Relaxed surfaces of NaPtSr4Cu2Ni4 (P-3m1)

Miller indices refer to the conventional cell with roughly a = 4.1 Å, c = 20.4 Å. A slab's termination, or an adsorbate's site, needn't be the most stable one. Unless it was free, the lattice is the bulk crystal's, which may come from another functional.

A (0001) slab (2 Cu, 1 Na, 4 Ni, 1 Pt and 4 Sr atoms), relaxed in r2SCAN+rVV10 with the first 6 atoms held:
12
Lattice="4.1066 0 0 -2.0533 3.5564 0 0 0 32.4054" pbc="T T F"
Sr 2.053 1.185 12.664
Pt 0 0 14.494
Sr 0 2.371 16.324
Ni 2.053 1.185 18.611
Cu 0 0 18.919
Ni 0 2.371 19.168
Sr 0 2.371 7.738
Ni 2.053 1.185 9.807
Cu 0 0 10.075
Ni 0 2.371 10.397
Sr 2.053 1.185 21.277
Na 0 0 24.583

A (01-12) slab (8 Cu, 4 Na, 16 Ni, 4 Pt and 16 Sr atoms), relaxed in r2SCAN+rVV10 with the first 22 atoms held:
48
Lattice="4.1066 0 0 0 21.6265 0 0 0 29.2818" pbc="T T F"
Ni 0 7.315 12.077
Sr 2.053 9.865 12.444
Ni 2.053 16.787 12.544
Na 2.053 1.17 12.962
Sr 0 4.787 12.957
Pt 0 11.983 12.962
Sr 0 19.179 12.966
Ni 2.053 7.179 13.379
Sr 2.053 14.101 13.479
Ni 0 16.651 13.847
Cu 0 7.804 14.417
Cu 2.053 17.332 14.865
Ni 2.053 8.485 15.435
Sr 0 11.035 15.802
Ni 0 17.957 15.902
Na 0 2.339 16.32
Sr 2.053 5.957 16.316
Pt 2.053 13.153 16.32
Sr 2.053 20.348 16.325
Ni 0 8.349 16.738
Sr 0 15.271 16.838
Ni 2.053 17.821 17.205
Cu 0 5.715 7.733
Ni 2.053 6.29 8.776
Sr 0 8.719 8.978
Sr 2.053 3.714 9.395
Ni 0 15.634 9.36
Sr 2.053 17.924 9.525
Pt 2.053 10.74 9.572
Na 0 0.073 9.945
Ni 0 6.051 10.022
Sr 0 12.845 10.063
Ni 2.053 15.426 10.482
Cu 2.053 6.606 11.101
Cu 0 16.09 11.577
Cu 2.053 9.046 17.705
Cu 0 18.53 18.181
Ni 0 9.71 18.799
Sr 2.053 12.29 19.219
Na 2.053 3.436 19.337
Ni 2.053 19.085 19.26
Pt 0 14.395 19.71
Sr 0 7.211 19.757
Ni 2.053 9.502 19.922
Sr 0 21.421 19.887
Sr 2.053 16.416 20.304
Ni 0 18.846 20.505
Cu 2.053 19.421 21.549

A (11-22) slab (12 Cu, 6 Na, 24 Ni, 6 Pt and 24 Sr atoms), relaxed in r2SCAN+rVV10 with the first 30 atoms held:
72
Lattice="7.1129 0 0 0 20.8321 0 0 0 28.1436" pbc="T T F"
Ni 1.185 13.643 11.864
Cu 3.556 13.945 11.925
Ni 5.927 14.189 11.974
Ni 4.742 4.619 12.144
Cu 0 4.863 12.193
Ni 2.371 5.165 12.254
Sr 1.185 16.267 12.392
Sr 4.742 7.408 12.705
Pt 0 9.202 13.065
Na 3.556 19.618 13.065
Sr 2.371 10.996 13.426
Sr 5.927 2.136 13.739
Ni 4.742 13.238 13.877
Cu 0 13.54 13.938
Ni 2.371 13.784 13.987
Ni 1.185 4.215 14.157
Cu 3.556 4.458 14.206
Ni 5.927 4.761 14.267
Sr 4.742 15.862 14.405
Sr 1.185 7.003 14.718
Pt 3.556 8.797 15.078
Na 0 19.213 15.078
Sr 5.927 10.591 15.439
Sr 2.371 1.732 15.752
Ni 1.185 12.833 15.89
Cu 3.556 13.136 15.951
Ni 5.927 13.379 16
Ni 4.742 3.81 16.17
Cu 0 4.053 16.219
Ni 2.371 4.356 16.28
Sr 2.39 3.585 7.561
Ni 4.719 5.459 8.245
Cu 0.004 5.721 8.213
Ni 2.408 6.061 8.37
Sr 4.857 8.242 8.578
Pt 7.109 10.076 8.872
Sr 2.274 11.854 9.313
Na 3.185 20.5 9.346
Sr 5.931 2.988 9.605
Ni 4.713 13.955 9.927
Cu 7.109 14.31 9.933
Ni 2.389 14.557 10.041
Ni 1.183 5.05 10.138
Sr 4.747 16.573 10.143
Cu 3.56 5.288 10.235
Ni 5.935 5.616 10.267
Sr 1.153 7.931 10.567
Pt 3.565 9.646 10.911
Na 6.908 20.03 11.228
Sr 5.962 11.375 11.273
Sr 2.366 2.563 11.693
Sr 1.19 15.436 16.45
Sr 4.707 6.623 16.871
Na 3.762 18.8 16.916
Pt 7.104 8.353 17.232
Sr 2.403 10.068 17.576
Ni 4.735 12.382 17.877
Cu 7.11 12.711 17.909
Sr 5.922 1.426 18.001
Ni 2.374 12.949 18.005
Ni 1.167 3.442 18.103
Cu 3.56 3.688 18.21
Ni 5.956 4.044 18.217
Sr 4.738 15.01 18.539
Sr 1.283 6.144 18.831
Na 0.371 18.331 18.798
Pt 3.56 7.923 19.271
Sr 5.813 9.757 19.565
Ni 1.149 11.937 19.774
Cu 3.553 12.277 19.93
Ni 5.95 12.54 19.898
Sr 1.167 14.413 20.583

A (11-20) slab (10 Cu, 5 Na, 20 Ni, 5 Pt and 20 Sr atoms), relaxed in r2SCAN+rVV10:
60
Lattice="7.1129 0 0 0 20.4233 0 0 0 23.6132" pbc="T T F"
Sr 2.372 3.573 7.52
Pt 0 10.212 7.508
Sr 4.741 16.85 7.52
Sr 4.841 8.376 7.578
Sr 2.272 12.047 7.578
Cu 7.105 5.846 7.728
Cu 0.008 14.577 7.728
Ni 4.704 5.604 7.83
Ni 2.395 6.179 7.83
Ni 4.718 14.244 7.83
Ni 2.409 14.819 7.83
Na 0 0 8.147
Sr 1.133 8.466 9.625
Pt 3.556 10.212 9.576
Sr 5.98 11.958 9.625
Sr 5.924 3.472 9.673
Sr 1.189 16.951 9.673
Na 3.556 0 9.779
Ni 1.166 5.571 9.754
Cu 3.545 5.82 9.817
Ni 5.925 6.167 9.762
Ni 1.188 14.256 9.762
Cu 3.568 14.603 9.817
Ni 5.947 14.852 9.754
Na 0 0 11.807
Sr 2.362 3.43 11.807
Ni 4.756 5.577 11.807
Cu 7.1 5.802 11.807
Ni 2.329 6.116 11.807
Sr 4.683 8.43 11.807
Pt 0 10.212 11.807
Sr 2.43 11.993 11.807
Ni 4.784 14.308 11.807
Cu 0.013 14.621 11.807
Ni 2.356 14.847 11.807
Sr 4.751 16.994 11.807
Na 3.556 0 13.834
Cu 3.545 5.82 13.796
Cu 3.568 14.603 13.796
Sr 5.924 3.472 13.94
Ni 1.166 5.571 13.86
Ni 5.925 6.167 13.851
Ni 1.188 14.256 13.851
Ni 5.947 14.852 13.86
Sr 1.189 16.951 13.94
Sr 1.133 8.466 13.988
Pt 3.556 10.212 14.037
Sr 5.98 11.958 13.988
Na 0 0 15.466
Ni 4.704 5.604 15.783
Ni 2.395 6.179 15.783
Ni 4.718 14.244 15.783
Ni 2.409 14.819 15.783
Cu 7.105 5.846 15.885
Cu 0.008 14.577 15.885
Sr 4.841 8.376 16.035
Sr 2.272 12.047 16.035
Sr 2.372 3.573 16.093
Pt 0 10.212 16.105
Sr 4.741 16.85 16.093

A (11-25) slab (12 Cu, 6 Na, 24 Ni, 6 Pt and 24 Sr atoms), relaxed in r2SCAN+rVV10 with the first 43 atoms held:
72
Lattice="7.1129 0 0 3.5564 22.8585 0 0 0 30.6754" pbc="T T F"
Ni 4.742 3.103 12.321
Cu 7.113 3.325 12.433
Ni 2.371 3.601 12.571
Pt 3.556 8.202 12.586
Ni 4.742 12.802 12.6
Cu 7.113 13.078 12.739
Ni 2.371 13.3 12.851
Sr 5.927 0.287 13.204
Sr 5.927 9.837 13.408
Na 3.556 19.17 13.503
Sr 4.742 5.644 13.599
Sr 4.742 15.194 13.803
Ni 1.185 2.181 14.156
Cu 3.556 2.403 14.267
Ni 5.927 2.679 14.406
Pt 7.113 7.279 14.42
Ni 8.298 11.88 14.435
Cu 3.556 12.156 14.574
Ni 5.927 12.378 14.685
Sr 5.927 22.223 15.038
Sr 2.371 8.914 15.242
Na 7.113 18.247 15.338
Sr 1.185 4.722 15.433
Sr 8.298 14.272 15.637
Ni 4.742 1.259 15.99
Cu 7.113 1.481 16.102
Ni 2.371 1.756 16.24
Pt 3.556 6.357 16.255
Ni 4.742 10.958 16.27
Cu 7.113 11.233 16.408
Ni 2.371 11.455 16.52
Sr 9.484 21.301 16.873
Sr 5.927 7.992 17.077
Na 3.556 17.325 17.172
Sr 4.742 3.8 17.268
Sr 4.742 13.349 17.472
Ni 1.185 0.337 17.825
Cu 3.556 0.559 17.936
Ni 5.927 0.834 18.075
Pt 7.113 5.435 18.09
Ni 8.298 10.036 18.104
Cu 3.556 10.311 18.243
Ni 5.927 10.533 18.354
Sr 2.41 3.346 7.652
Na 6.948 22.086 8.321
Ni 4.726 4.986 8.8
Cu 7.124 5.23 8.832
Ni 2.414 5.529 9.087
Sr 5.952 2.237 9.454
Sr 4.839 7.563 9.91
Na 3.438 21.104 10.022
Ni 1.188 4.064 10.507
Cu 3.565 4.266 10.663
Pt 7.038 9.288 10.717
Ni 5.94 4.587 10.788
Sr 2.377 1.24 11.347
Sr 2.274 10.796 11.595
Sr 1.13 6.739 11.679
Na 7.018 20.05 11.837
Sr 2.438 6.869 18.984
Sr 1.27 2.832 19.079
Sr 8.318 12.352 19.391
Ni 4.736 9.011 19.862
Pt 3.622 4.31 19.962
Cu 7.11 9.349 20.009
Ni 2.374 9.55 20.173
Sr 5.838 5.994 20.773
Sr 4.751 11.282 21.261
Ni 8.259 8.026 21.538
Cu 3.551 8.294 21.793
Ni 5.945 8.567 21.843
Sr 8.307 10.066 23.098

A (01-13) slab (8 Cu, 4 Na, 16 Ni, 4 Pt and 16 Sr atoms), relaxed in r2SCAN+rVV10 with the first 17 atoms held:
48
Lattice="4.1066 0 0 -2.0533 23.0422 0 0 0 27.5462" pbc="T T F"
Ni 2.053 9.244 12.233
Sr 0 11.82 12.225
Pt 2.053 13.991 12.428
Sr 0 16.162 12.632
Ni 2.053 18.738 12.623
Sr 2.053 6.872 13.473
Ni 0 9.299 13.542
Cu 0 19.561 13.531
Na 0 3.293 14.004
Cu 2.053 10.069 14.477
Ni 2.053 20.33 14.467
Sr 0 22.757 14.536
Ni 0 10.891 15.385
Sr 2.053 13.467 15.377
Pt 0 15.638 15.581
Sr 2.053 17.809 15.784
Ni 0 20.385 15.776
Na 0 0.288 8.23
Cu 2.053 7.023 8.167
Sr 0 19.384 8.161
Ni 2.053 17.087 8.328
Sr 2.053 10.173 8.975
Ni 0 7.73 9.126
Pt 0 12.265 9.255
Sr 2.053 14.423 9.434
Ni 0 17.045 9.469
Sr 0 5.247 10.064
Ni 2.053 7.679 10.388
Cu 2.053 17.858 10.456
Na 2.053 1.757 11.136
Ni 0 18.695 11.305
Cu 0 8.392 11.374
Sr 2.053 21.102 11.365
Cu 2.053 21.231 16.638
Sr 0 8.538 16.667
Ni 2.053 10.928 16.714
Na 2.053 4.835 16.848
Cu 0 11.782 17.551
Ni 0 21.951 17.617
Sr 0 1.314 17.899
Ni 2.053 12.63 18.516
Sr 0 15.24 18.571
Pt 2.053 17.389 18.761
Ni 2.053 21.903 18.885
Sr 0 19.473 19.043
Ni 0 12.588 19.665
Cu 0 22.628 19.831
Sr 2.053 10.361 19.871

A (10-10) slab (6 Cu, 3 Na, 12 Ni, 3 Pt and 12 Sr atoms), relaxed in r2SCAN+rVV10:
36
Lattice="4.1066 0 0 0 20.4233 0 0 0 29.6257" pbc="T T F"
Cu 0 5.726 7.952
Sr 2.053 3.372 9.02
Ni 2.053 5.999 9.123
Sr 0 8.273 9.99
Ni 0 5.415 10.243
Pt 2.053 10.054 11.121
Na 2.053 0.092 11.435
Cu 2.053 5.633 11.447
Sr 0 11.878 12.306
Ni 0 14.722 12.457
Ni 0 6.038 12.56
Sr 0 3.367 12.706
Sr 2.053 16.868 13.231
Ni 2.053 14.205 13.472
Sr 2.053 8.377 13.61
Ni 2.053 5.521 13.81
Cu 0 14.491 14.716
Na 0 0 14.813
Pt 0 10.212 14.813
Cu 0 5.932 14.91
Ni 2.053 14.903 15.816
Sr 2.053 12.047 16.016
Ni 2.053 6.219 16.153
Sr 2.053 3.555 16.395
Sr 0 17.057 16.92
Ni 0 14.385 17.066
Ni 0 5.701 17.168
Sr 0 8.546 17.319
Cu 2.053 14.791 18.179
Na 2.053 20.331 18.19
Pt 2.053 10.369 18.505
Ni 0 15.008 19.383
Sr 0 12.151 19.635
Ni 2.053 14.424 20.503
Sr 2.053 17.051 20.605
Cu 0 14.698 21.674

A (10-10) slab (10 Cu, 5 Na, 20 Ni, 5 Pt and 20 Sr atoms), relaxed in r2SCAN+rVV10:
60
Lattice="4.1066 0 0 0 20.4233 0 0 0 36.7386" pbc="T T F"
Cu 0 5.68 7.904
Sr 2.053 3.326 8.937
Ni 2.053 5.955 9.07
Sr 0 8.223 9.917
Ni 0 5.357 10.196
Pt 2.053 9.999 11.054
Cu 2.053 5.578 11.392
Na 2.053 20.421 11.412
Sr 0 11.815 12.248
Ni 0 5.959 12.532
Ni 0 14.648 12.529
Sr 0 3.281 12.573
Sr 2.053 16.793 13.298
Sr 2.053 8.286 13.52
Ni 2.053 14.128 13.537
Ni 2.053 5.43 13.754
Pt 0 10.121 14.722
Cu 0 14.432 14.786
Na 0 20.301 14.8
Cu 0 5.728 14.908
Sr 2.053 11.949 15.925
Ni 2.053 14.796 15.914
Ni 2.053 6.049 16.085
Sr 2.053 3.37 16.152
Sr 0 16.944 16.979
Ni 0 14.268 17.135
Sr 0 8.367 17.173
Ni 0 5.513 17.279
Cu 2.053 14.627 18.285
Na 2.053 0 18.369
Pt 2.053 10.212 18.369
Cu 2.053 5.797 18.454
Ni 0 14.911 19.459
Ni 0 6.156 19.604
Sr 0 12.056 19.565
Sr 0 3.479 19.759
Sr 2.053 17.053 20.586
Ni 2.053 14.375 20.654
Ni 2.053 5.627 20.825
Sr 2.053 8.475 20.813
Cu 0 14.695 21.831
Na 0 0.122 21.939
Cu 0 5.991 21.953
Pt 0 10.303 22.016
Ni 2.053 14.994 22.984
Ni 2.053 6.295 23.201
Sr 2.053 12.137 23.219
Sr 2.053 3.63 23.441
Ni 0 5.776 24.21
Ni 0 14.465 24.207
Sr 0 17.143 24.166
Sr 0 8.608 24.49
Na 2.053 0.002 25.327
Cu 2.053 14.845 25.347
Pt 2.053 10.424 25.685
Ni 0 15.066 26.542
Sr 0 12.2 26.821
Ni 2.053 14.468 27.668
Sr 2.053 17.097 27.802
Cu 0 14.743 28.835

A (11-23) slab (12 Cu, 6 Na, 24 Ni, 6 Pt and 24 Sr atoms), relaxed in r2SCAN+rVV10 with the first 33 atoms held:
72
Lattice="7.1129 0 0 3.5564 21.332 0 0 0 29.1528" pbc="T T F"
Ni 4.742 4.116 12.244
Sr 5.927 10.936 12.156
Cu 7.113 4.354 12.316
Ni 2.371 4.649 12.405
Na 7.113 19.553 12.611
Ni 8.298 13.126 12.817
Cu 3.556 13.421 12.906
Ni 5.927 13.659 12.977
Sr 4.742 6.839 13.065
Sr 5.927 1.493 13.598
Pt 7.113 8.591 13.593
Sr 8.298 15.688 13.589
Sr 2.371 10.343 14.122
Ni 1.185 3.523 14.21
Cu 3.556 3.761 14.281
Ni 5.927 4.056 14.37
Na 3.556 18.96 14.576
Ni 4.742 12.533 14.782
Cu 7.113 12.828 14.871
Ni 2.371 13.066 14.943
Sr 1.185 6.246 15.031
Sr 2.371 0.901 15.563
Pt 3.556 7.998 15.559
Sr 4.742 15.095 15.555
Sr 5.927 9.75 16.088
Ni 4.742 2.93 16.175
Cu 7.113 3.168 16.247
Ni 2.371 3.463 16.336
Na 7.113 18.367 16.542
Ni 8.298 11.94 16.748
Cu 3.556 12.235 16.837
Ni 5.927 12.473 16.909
Sr 4.742 5.653 16.997
Sr 2.402 3.522 7.594
Ni 4.723 5.33 8.444
Cu 7.12 5.584 8.433
Ni 2.411 5.919 8.628
Sr 4.853 8.064 9.036
Na 6.846 20.768 9.011
Sr 5.935 2.738 9.569
Pt 7.01 9.93 9.598
Sr 2.257 11.572 10.135
Ni 1.185 4.744 10.291
Cu 3.563 4.966 10.407
Ni 5.938 5.293 10.47
Ni 4.714 13.619 10.919
Na 3.405 20.173 10.866
Sr 8.253 7.59 10.971
Cu 7.109 13.969 10.957
Ni 2.391 14.206 11.085
Sr 4.765 16.219 11.335
Pt 3.572 9.232 11.497
Sr 2.369 2.107 11.597
Pt 7.098 7.349 17.647
Sr 8.299 14.48 17.6
Sr 5.914 0.392 17.783
Ni 1.166 2.379 18.066
Cu 3.561 2.623 18.196
Ni 5.956 2.981 18.236
Sr 2.421 8.981 18.173
Na 3.704 17.742 18.201
Ni 4.735 11.268 18.671
Cu 7.109 11.627 18.75
Ni 2.373 11.832 18.866
Sr 1.295 5.01 19.019
Pt 3.652 6.642 19.559
Sr 4.737 13.796 19.591
Sr 5.824 8.48 20.123
Ni 8.257 10.611 20.499
Cu 3.551 10.934 20.7
Ni 5.946 11.216 20.698
Sr 8.306 12.925 21.634

A (11-21) slab (10 Cu, 5 Na, 20 Ni, 5 Pt and 20 Sr atoms), relaxed in r2SCAN+rVV10 with the first 23 atoms held:
60
Lattice="7.1129 0 0 3.5564 20.5262 0 0 0 25.2731" pbc="T T F"
Pt 3.556 9.955 10.765
Sr 5.927 11.776 10.948
Ni 8.298 14.052 11.176
Cu 3.556 14.358 11.207
Ni 5.927 14.606 11.232
Sr 8.298 16.715 11.444
Na 3.556 20.115 11.786
Sr 2.371 2.99 12.128
Ni 4.742 5.099 12.34
Cu 7.113 5.346 12.365
Ni 2.371 5.653 12.396
Sr 4.742 7.929 12.624
Pt 7.113 9.75 12.808
Sr 2.371 11.57 12.991
Ni 4.742 13.846 13.219
Cu 7.113 14.153 13.25
Ni 9.484 14.4 13.275
Sr 4.742 16.509 13.487
Na 7.113 19.91 13.829
Sr 5.927 2.785 14.171
Ni 1.185 4.894 14.383
Cu 3.556 5.141 14.408
Ni 5.927 5.448 14.439
Sr 2.362 3.584 7.885
Na 10.357 20.423 8.239
Cu 7.117 5.834 8.32
Ni 4.718 5.577 8.381
Ni 2.406 6.153 8.447
Sr 4.828 8.373 8.497
Pt 7.019 10.28 8.635
Sr 2.268 11.975 8.885
Ni 4.712 14.137 9.225
Cu 7.105 14.487 9.19
Sr 4.761 16.764 9.162
Ni 9.499 14.747 9.269
Na 6.885 20.367 9.886
Sr 5.928 3.263 9.991
Ni 1.182 5.349 10.304
Cu 3.559 5.575 10.377
Ni 5.936 5.93 10.374
Sr 8.243 8.251 10.457
Sr 8.264 7.762 14.782
Pt 3.548 9.518 14.984
Sr 5.966 11.245 15.169
Ni 8.286 13.585 15.243
Cu 3.551 13.918 15.239
Ni 5.929 14.159 15.311
Sr 8.289 16.262 15.634
Na 3.67 19.641 15.599
Ni 4.723 4.706 16.335
Sr 2.383 2.673 16.409
Cu 7.117 4.943 16.422
Ni 2.396 5.302 16.394
Sr 4.838 7.474 16.79
Pt 7.127 9.272 17.066
Sr 2.262 11.133 17.172
Ni 4.703 13.335 17.168
Ni 9.501 13.936 17.232
Cu 7.104 13.686 17.296
Sr 4.717 15.886 17.708

A (11-24) slab (12 Cu, 6 Na, 24 Ni, 6 Pt and 24 Sr atoms), relaxed in r2SCAN+rVV10 with the first 42 atoms held:
72
Lattice="7.1129 0 0 0 22.0129 0 0 0 29.9948" pbc="T T F"
Cu 0 13.58 11.886
Ni 2.371 13.811 11.979
Pt 3.556 8.708 12.14
Na 3.556 19.715 12.14
Ni 4.742 3.605 12.301
Cu 0 3.836 12.394
Ni 2.371 4.122 12.509
Sr 5.927 10.406 12.823
Sr 4.742 15.777 12.77
Sr 5.927 0.873 13.415
Sr 4.742 6.244 13.362
Ni 1.185 12.528 13.676
Cu 3.556 12.814 13.791
Ni 5.927 13.045 13.884
Pt 0 7.942 14.045
Na 0 18.948 14.045
Ni 1.185 2.839 14.206
Cu 3.556 3.07 14.299
Ni 5.927 3.356 14.414
Sr 2.371 9.64 14.728
Sr 1.185 15.011 14.675
Sr 2.371 0.107 15.32
Sr 1.185 5.478 15.267
Ni 4.742 11.762 15.581
Cu 0 12.048 15.696
Ni 2.371 12.279 15.789
Pt 3.556 7.176 15.95
Na 3.556 18.182 15.95
Ni 4.742 2.073 16.111
Cu 0 2.304 16.204
Ni 2.371 2.59 16.319
Sr 5.927 8.874 16.633
Sr 4.742 14.245 16.58
Sr 4.742 4.712 17.172
Sr 5.927 21.353 17.225
Ni 1.185 10.996 17.486
Cu 3.556 11.282 17.601
Ni 5.927 11.512 17.694
Pt 0 6.41 17.855
Na 0 17.416 17.855
Ni 1.185 1.307 18.016
Cu 3.556 1.538 18.109
Sr 2.411 3.466 7.616
Ni 4.726 5.186 8.635
Cu 0.01 5.434 8.648
Na 3.373 21.416 8.591
Ni 2.413 5.75 8.876
Sr 5.948 2.492 9.51
Sr 4.841 7.845 9.523
Pt 7.038 9.633 10.186
Ni 1.186 4.408 10.412
Na 7.013 20.48 10.444
Cu 3.564 4.617 10.548
Ni 5.938 4.949 10.648
Sr 2.274 11.209 10.936
Sr 1.131 7.171 11.358
Sr 2.371 1.667 11.476
Ni 4.707 13.266 11.839
Ni 5.963 1.85 18.155
Sr 2.433 7.93 18.626
Sr 1.187 13.428 18.557
Sr 1.277 3.903 19.058
Ni 4.738 10.143 19.332
Cu -0.001 10.488 19.446
Ni 2.378 10.701 19.591
Pt 3.623 5.466 19.813
Sr 5.837 7.22 20.479
Sr 4.758 12.54 20.516
Ni 1.15 9.305 21.085
Cu 3.555 9.601 21.317
Ni 5.948 9.878 21.344
Sr 1.198 11.48 22.454

A (02-23) slab (12 Cu, 6 Na, 24 Ni, 6 Pt and 24 Sr atoms), relaxed in r2SCAN+rVV10 with the first 33 atoms held:
72
Lattice="4.1066 0 0 -2.0533 42.217 0 0 0 28.6475" pbc="T T F"
Ni 0 7.095 12.21
Cu 0 15.96 12.345
Sr 2.053 39.509 12.32
Sr 0 34.407 12.428
Na 2.053 0.899 12.603
Sr 2.053 9.608 12.779
Sr 0 4.505 12.886
Cu 2.053 28.055 12.861
Ni 2.053 36.92 12.996
Ni 2.053 16.5 13.429
Ni 2.053 6.856 13.498
Pt 0 11.678 13.464
Ni 0 28.653 13.931
Sr 0 18.85 14.041
Sr 2.053 13.748 14.148
Cu 0 37.518 14.066
Na 2.053 22.457 14.324
Sr 2.053 31.166 14.499
Cu 0 7.396 14.582
Sr 0 26.063 14.607
Ni 0 16.26 14.717
Ni 2.053 38.058 15.15
Ni 2.053 28.414 15.218
Pt 0 33.236 15.184
Ni 2.053 7.994 15.651
Cu 2.053 16.858 15.786
Sr 0 40.408 15.761
Sr 2.053 35.306 15.869
Na 0 1.798 16.044
Sr 0 10.506 16.22
Sr 2.053 5.404 16.327
Cu 0 28.954 16.302
Ni 0 37.818 16.437
Cu 0 5.919 7.734
Ni 2.053 6.395 8.836
Sr 2.053 3.781 9.21
Sr 0 8.789 9.228
Cu 0 27.478 9.44
Na 0 0.275 9.64
Ni 0 6.048 10.049
Pt 2.053 10.747 10.005
Ni 0 15.636 10.111
Sr 2.053 17.915 10.484
Ni 2.053 27.95 10.53
Sr 0 12.81 10.644
Sr 2.053 25.33 10.917
Sr 0 30.366 10.966
Cu 2.053 6.487 11.179
Ni 2.053 15.351 11.234
Na 0 21.623 11.215
Pt 2.053 32.334 11.746
Ni 0 27.606 11.754
Ni 0 37.207 11.836
Ni 0 7.699 16.81
Pt 2.053 12.581 16.902
Ni 0 17.31 16.893
Na 0 23.304 17.443
Ni 2.053 29.591 17.407
Cu 2.053 38.439 17.469
Sr 0 14.549 17.68
Sr 2.053 19.586 17.73
Sr 0 32.154 18.017
Ni 2.053 16.966 18.117
Sr 2.053 27.029 18.166
Ni 0 29.319 18.529
Ni 0 38.955 18.574
Pt 2.053 34.226 18.668
Cu 0 17.438 19.208
Sr 2.053 41.218 19.317
Sr 0 36.209 19.41
Ni 2.053 38.628 19.805
Cu 0 39.159 20.876
